Relaxed surfaces of Ti3SnO8 (P2)

Miller indices refer to the conventional cell with roughly a = 4.6 Å, b = 5.7 Å, c = 5.0 Å, beta = 90.5°. A slab's termination, or an adsorbate's site, needn't be the most stable one. Unless it was free, the lattice is the bulk crystal's, which may come from another functional.

A (10-1) slab (24 O, 3 Sn and 9 Ti atoms), relaxed in r2SCAN with the first 12 atoms held:
36
Lattice="5.5885 0 0 0 6.7432 0 0 0 23.872" pbc="T T F"
O 4.425 5.022 10.74
O 1.651 4.993 10.919
Sn 4.711 0.263 11.113
Ti 0.004 3.635 11.113
O 1.651 2.276 11.308
O 4.425 2.247 11.486
O 3.104 0.178 12.485
O 0.398 0.033 12.667
Ti 2.725 2.081 12.808
Ti 1.916 5.452 12.808
O 0.398 4.128 12.949
O 3.104 3.983 13.132
O 4.788 1.546 7.052
O 4.647 5.283 7.544
O 1.704 1.326 7.631
Ti 0.25 0.095 7.79
Sn 4.818 3.341 7.791
O 1.656 5.503 7.986
O 3.177 3.333 8.951
Ti 1.999 1.832 9.304
O 0.505 3.194 9.283
Ti 2.67 5.215 9.395
O 0.36 0.536 9.552
O 3.185 0.33 9.677
O 4.358 1.901 14.158
O 1.622 1.882 14.289
Ti 0.012 0.569 14.587
Sn 4.733 3.836 14.601
O 1.606 5.926 14.671
O 4.409 5.843 14.969
O 0.563 3.678 16.02
Ti 2.832 5.79 15.984
Ti 1.77 2.336 16.071
O 3.186 3.8 16.099
O 0.349 1.094 16.255
O 2.806 0.608 16.752

A (10-1) slab (24 O, 3 Sn and 9 Ti atoms), relaxed in r2SCAN with the first 23 atoms held:
36
Lattice="5.5885 0 0 0 6.7432 0 0 0 23.872" pbc="T T F"
O 4.788 1.546 5.802
O 4.647 5.283 6.294
O 1.704 1.326 6.381
Ti 0.25 0.095 6.54
Sn 4.818 3.341 6.541
O 1.656 5.503 6.736
O 3.177 3.333 7.701
O 0.505 3.194 8.033
Ti 1.999 1.832 8.054
Ti 2.67 5.215 8.145
O 0.36 0.536 8.302
O 3.185 0.33 8.427
O 4.425 5.022 9.49
O 1.651 4.993 9.669
Sn 4.711 0.263 9.863
Ti 0.004 3.635 9.863
O 1.651 2.276 10.058
O 4.425 2.247 10.236
O 3.104 0.178 11.235
O 0.398 0.033 11.417
Ti 2.725 2.081 11.558
Ti 1.916 5.452 11.558
O 0.398 4.128 11.699
O 3.11 3.979 11.981
O 4.367 1.89 12.913
O 1.631 1.869 13.042
Ti 0.017 0.561 13.349
Sn 4.745 3.824 13.374
O 1.611 5.926 13.42
O 4.421 5.835 13.74
Ti 2.834 5.773 14.739
Ti 1.79 2.325 14.825
O 0.587 3.676 14.775
O 3.201 3.788 14.883
O 0.356 1.097 15.013
O 2.81 0.593 15.506

A (10-1) slab with H added as an adsorbate (1 H, 24 O, 3 Sn and 9 Ti atoms, net moment 1 μB), relaxed in r2SCAN with the first 23 atoms held:
37
Lattice="5.5885 0 0 0 6.7432 0 0 0 23.872" pbc="T T F"
O 2.806 0.608 5.87
O 0.349 1.094 6.367
O 3.186 3.8 6.523
Ti 1.77 2.336 6.551
O 0.563 3.678 6.602
Ti 2.832 5.79 6.638
O 4.409 5.843 7.653
Ti 0.012 0.569 8.035
Sn 4.733 3.836 8.021
O 1.606 5.926 7.951
O 1.622 1.882 8.333
O 4.358 1.901 8.464
O 3.104 3.983 9.49
O 0.398 4.128 9.673
Ti 2.725 2.081 9.814
Ti 1.916 5.452 9.814
O 0.398 0.033 9.955
O 3.104 0.178 10.137
O 4.425 2.247 11.136
O 1.651 2.276 11.314
Sn 4.711 0.263 11.509
Ti 0.004 3.635 11.509
O 1.651 4.993 11.703
O 4.453 5.019 11.924
O 3.125 0.365 12.921
O 0.389 0.534 13.021
Ti 1.99 1.884 13.185
O 0.45 3.121 13.346
Ti 2.7 5.204 13.313
O 3.153 3.265 13.675
O 4.406 5.362 14.647
O 1.575 5.45 14.654
Ti 0.087 6.724 14.722
Sn 4.825 3.294 14.955
O 1.668 1.341 15.081
H 2.532 1.048 15.426
O 4.606 1.298 15.425

A (10-1) slab with H added as an adsorbate (1 H, 24 O, 3 Sn and 9 Ti atoms, net moment 1 μB), relaxed in r2SCAN with the first 23 atoms held:
37
Lattice="5.5885 0 0 0 6.7432 0 0 0 23.872" pbc="T T F"
O 4.788 1.546 5.802
O 4.647 5.283 6.294
O 1.704 1.326 6.381
Ti 0.25 0.095 6.54
Sn 4.818 3.341 6.541
O 1.656 5.503 6.736
O 3.177 3.333 7.701
O 0.505 3.194 8.033
Ti 1.999 1.832 8.054
Ti 2.67 5.215 8.145
O 0.36 0.536 8.302
O 3.185 0.33 8.427
O 4.425 5.022 9.49
O 1.651 4.993 9.669
Sn 4.711 0.263 9.863
Ti 0.004 3.635 9.863
O 1.651 2.276 10.058
O 4.425 2.247 10.236
O 3.104 0.178 11.235
O 0.398 0.033 11.417
Ti 2.725 2.081 11.558
Ti 1.916 5.452 11.558
O 0.398 4.128 11.699
O 3.109 3.987 11.995
O 4.389 1.889 12.96
O 1.617 1.887 13.07
Ti 0.035 0.525 13.235
Sn 4.749 3.861 13.354
O 1.563 5.935 13.441
O 4.42 5.879 13.717
Ti 1.87 2.424 14.815
O 0.504 3.617 14.834
Ti 2.824 5.889 14.761
O 3.165 3.843 14.856
O 0.331 1.02 15.159
O 2.875 0.8 15.464
H 5.068 1.322 15.509

A (10-1) slab (24 O, 3 Sn and 9 Ti atoms), relaxed in r2SCAN with the first 23 atoms held:
36
Lattice="5.5885 0 0 0 6.7432 0 0 0 23.872" pbc="T T F"
O 2.806 0.608 5.87
O 0.349 1.094 6.367
O 3.186 3.8 6.523
Ti 1.77 2.336 6.551
O 0.563 3.678 6.602
Ti 2.832 5.79 6.638
O 4.409 5.843 7.653
Ti 0.012 0.569 8.035
Sn 4.733 3.836 8.021
O 1.606 5.926 7.951
O 1.622 1.882 8.333
O 4.358 1.901 8.464
O 3.104 3.983 9.49
O 0.398 4.128 9.673
Ti 2.725 2.081 9.814
Ti 1.916 5.452 9.814
O 0.398 0.033 9.955
O 3.104 0.178 10.137
O 4.425 2.247 11.136
O 1.651 2.276 11.314
Sn 4.711 0.263 11.509
Ti 0.004 3.635 11.509
O 1.651 4.993 11.703
O 4.473 5.029 12.013
O 3.179 0.334 12.941
O 0.358 0.543 13.075
Ti 2.669 5.216 13.233
Ti 1.999 1.831 13.332
O 0.508 3.189 13.339
O 3.173 3.335 13.689
O 1.659 5.506 14.64
Ti 0.244 0.098 14.838
Sn 4.824 3.35 14.834
O 1.705 1.324 15.001
O 4.659 5.285 15.12
O 4.788 1.552 15.567

A (10-1) slab (24 O, 3 Sn and 9 Ti atoms), relaxed in HSE06+D4 with the first 23 atoms held:
36
Lattice="5.5885 0 0 0 6.7432 0 0 0 23.872" pbc="T T F"
O 2.806 0.608 5.87
O 0.349 1.094 6.367
O 3.186 3.8 6.523
Ti 1.77 2.336 6.551
O 0.563 3.678 6.602
Ti 2.832 5.79 6.638
O 4.409 5.843 7.653
Ti 0.012 0.569 8.035
Sn 4.733 3.836 8.021
O 1.606 5.926 7.951
O 1.622 1.882 8.333
O 4.358 1.901 8.464
O 3.104 3.983 9.49
O 0.398 4.128 9.673
Ti 2.725 2.081 9.814
Ti 1.916 5.452 9.814
O 0.398 0.033 9.955
O 3.104 0.178 10.137
O 4.425 2.247 11.136
O 1.651 2.276 11.314
Sn 4.711 0.263 11.509
Ti 0.004 3.635 11.509
O 1.651 4.993 11.703
O 4.481 5.028 12.003
O 3.175 0.332 12.917
O 0.364 0.546 13.054
Ti 2.676 5.22 13.209
Ti 1.999 1.826 13.302
O 0.509 3.178 13.314
O 3.162 3.336 13.658
O 1.669 5.519 14.595
Ti 0.253 0.095 14.801
Sn 4.815 3.343 14.785
O 1.705 1.315 14.954
O 4.684 5.273 15.072
O 4.804 1.552 15.514

A (10-1) slab with H added as an adsorbate (1 H, 24 O, 3 Sn and 9 Ti atoms, net moment 1 μB), relaxed in HSE06+D4 with the first 23 atoms held:
37
Lattice="5.5885 0 0 0 6.7432 0 0 0 23.872" pbc="T T F"
O 2.806 0.608 5.87
O 0.349 1.094 6.367
O 3.186 3.8 6.523
Ti 1.77 2.336 6.551
O 0.563 3.678 6.602
Ti 2.832 5.79 6.638
O 4.409 5.843 7.653
Ti 0.012 0.569 8.035
Sn 4.733 3.836 8.021
O 1.606 5.926 7.951
O 1.622 1.882 8.333
O 4.358 1.901 8.464
O 3.104 3.983 9.49
O 0.398 4.128 9.673
Ti 2.725 2.081 9.814
Ti 1.916 5.452 9.814
O 0.398 0.033 9.955
O 3.104 0.178 10.137
O 4.425 2.247 11.136
O 1.651 2.276 11.314
Sn 4.711 0.263 11.509
Ti 0.004 3.635 11.509
O 1.651 4.993 11.703
O 4.464 5.018 11.911
O 3.119 0.363 12.896
O 0.392 0.536 13.002
Ti 1.991 1.877 13.159
O 0.447 3.108 13.32
Ti 2.705 5.208 13.285
O 3.136 3.263 13.643
O 4.419 5.352 14.608
O 1.583 5.453 14.603
Ti 0.09 6.713 14.686
Sn 4.807 3.277 14.907
O 1.669 1.326 15.04
H 2.524 1.029 15.391
O 4.622 1.282 15.378
